Relaxed structures: Ir5In3

One point defect at a time was put into Ir5In3: In vacancy (next to 4 In and 8 Ir); Ir vacancy (site 1 of 3); Ir vacancy (site 2 of 3). The perfect cell has 32 atoms. Its lattice was held, and the atoms relaxed.

A neutral In vacancy (next to 4 In and 8 Ir) in Ir5In3 (Cmmm), 32-atom cell, relaxed in r2SCAN:
{"group": "Fmmm", "cell": {"a": 8.286, "b": 14.887, "c": 16.734}, "sites": [["In", "4b", 0, 0, 0.5], ["In", "8c", 0, 0.25, 0.25], ["In", "16j", 0.25, 0.25, 0.1202], ["In", "16n", 0.2329, 0, 0.1231], ["Ir", "8h", 0, 0.2418, 0.5], ["Ir", "8i", 0, 0, 0.2498], ["Ir", "16k", 0.25, 0.1203, 0.25], ["Ir", "16m", 0, 0.1204, 0.3726], ["Ir", "16m", 0, 0.1293, 0.1228], ["Ir", "16o", 0.2375, 0.1253, 0]]}

A neutral In vacancy (next to 4 In and 8 Ir) in Ir5In3 (Cmmm), 32-atom cell, relaxed in PBEsol:
{"group": "Fmmm", "cell": {"a": 8.214, "b": 14.933, "c": 16.611}, "sites": [["In", "4b", 0, 0, 0.5], ["In", "8c", 0, 0.25, 0.25], ["In", "16j", 0.25, 0.25, 0.1209], ["In", "16n", 0.2324, 0, 0.122], ["Ir", "8h", 0, 0.241, 0.5], ["Ir", "8i", 0, 0, 0.2502], ["Ir", "16k", 0.25, 0.1192, 0.25], ["Ir", "16m", 0, 0.1205, 0.3728], ["Ir", "16m", 0, 0.1293, 0.1228], ["Ir", "16o", 0.2368, 0.1264, 0]]}

A neutral Ir vacancy (site 1 of 3) in Ir5In3 (Cmmm), 32-atom cell, relaxed in r2SCAN:
{"group": "Fmmm", "cell": {"a": 8.286, "b": 14.887, "c": 16.734}, "sites": [["In", "8h", 0, 0.1942, 0], ["In", "8i", 0, 0, 0.2608], ["In", "16j", 0.25, 0.25, 0.1336], ["In", "16n", 0.2385, 0, 0.1027], ["Ir", "4b", 0, 0, 0.5], ["Ir", "8c", 0, 0.25, 0.25], ["Ir", "16k", 0.25, 0.1227, 0.25], ["Ir", "16m", 0, 0.1178, 0.1414], ["Ir", "16m", 0, 0.1259, 0.3719], ["Ir", "16o", 0.1866, 0.1475, 0.5]]}

A neutral Ir vacancy (site 1 of 3) in Ir5In3 (Cmmm), 32-atom cell, relaxed in PBEsol:
{"group": "Fmmm", "cell": {"a": 8.214, "b": 14.933, "c": 16.611}, "sites": [["In", "8h", 0, 0.1977, 0], ["In", "8i", 0, 0, 0.2594], ["In", "16j", 0.25, 0.25, 0.133], ["In", "16n", 0.2369, 0, 0.1029], ["Ir", "4b", 0, 0, 0.5], ["Ir", "8c", 0, 0.25, 0.25], ["Ir", "16k", 0.25, 0.1235, 0.25], ["Ir", "16m", 0, 0.119, 0.1409], ["Ir", "16m", 0, 0.1249, 0.3712], ["Ir", "16o", 0.1877, 0.1463, 0.5]]}

A neutral Ir vacancy (site 2 of 3) in Ir5In3 (Cmmm), 32-atom cell, relaxed in r2SCAN:
{"group": "C2/m", "cell": {"a": 14.887, "b": 8.286, "c": 11.199, "beta": 131.66}, "sites": [["In", "4i", 0.2419, 0, 0.7438], ["In", "4i", 0.2487, 0.5, 0.7466], ["In", "8j", 0.111, 0.2437, 0.4806], ["In", "8j", 0.1159, 0.2528, 0.9853], ["Ir", "2a", 0, 0, 0], ["Ir", "2b", 0, 0.5, 0], ["Ir", "2d", 0, 0.5, 0.5], ["Ir", "4i", 0.002, 0, 0.76], ["Ir", "4i", 0.0036, 0.5, 0.2543], ["Ir", "4i", 0.2472, 0, 0.501], ["Ir", "4i", 0.2487, 0, 0.9955], ["Ir", "8j", 0.1308, 0.2523, 0.2516], ["Ir", "8j", 0.1311, 0.2524, 0.7561]]}

A neutral Ir vacancy (site 2 of 3) in Ir5In3 (Cmmm), 32-atom cell, relaxed in PBEsol:
{"group": "C2/m", "cell": {"a": 14.933, "b": 8.214, "c": 11.168, "beta": 131.95}, "sites": [["In", "4i", 0.2416, 0, 0.7436], ["In", "4i", 0.2488, 0.5, 0.7464], ["In", "8j", 0.1112, 0.2427, 0.4822], ["In", "8j", 0.1168, 0.2529, 0.9872], ["Ir", "2a", 0, 0, 0], ["Ir", "2b", 0, 0.5, 0], ["Ir", "2d", 0, 0.5, 0.5], ["Ir", "4i", 0.0023, 0, 0.76], ["Ir", "4i", 0.0036, 0.5, 0.2542], ["Ir", "4i", 0.2478, 0, 0.501], ["Ir", "4i", 0.2484, 0, 0.9956], ["Ir", "8j", 0.1296, 0.2523, 0.2522], ["Ir", "8j", 0.1303, 0.2531, 0.7568]]}
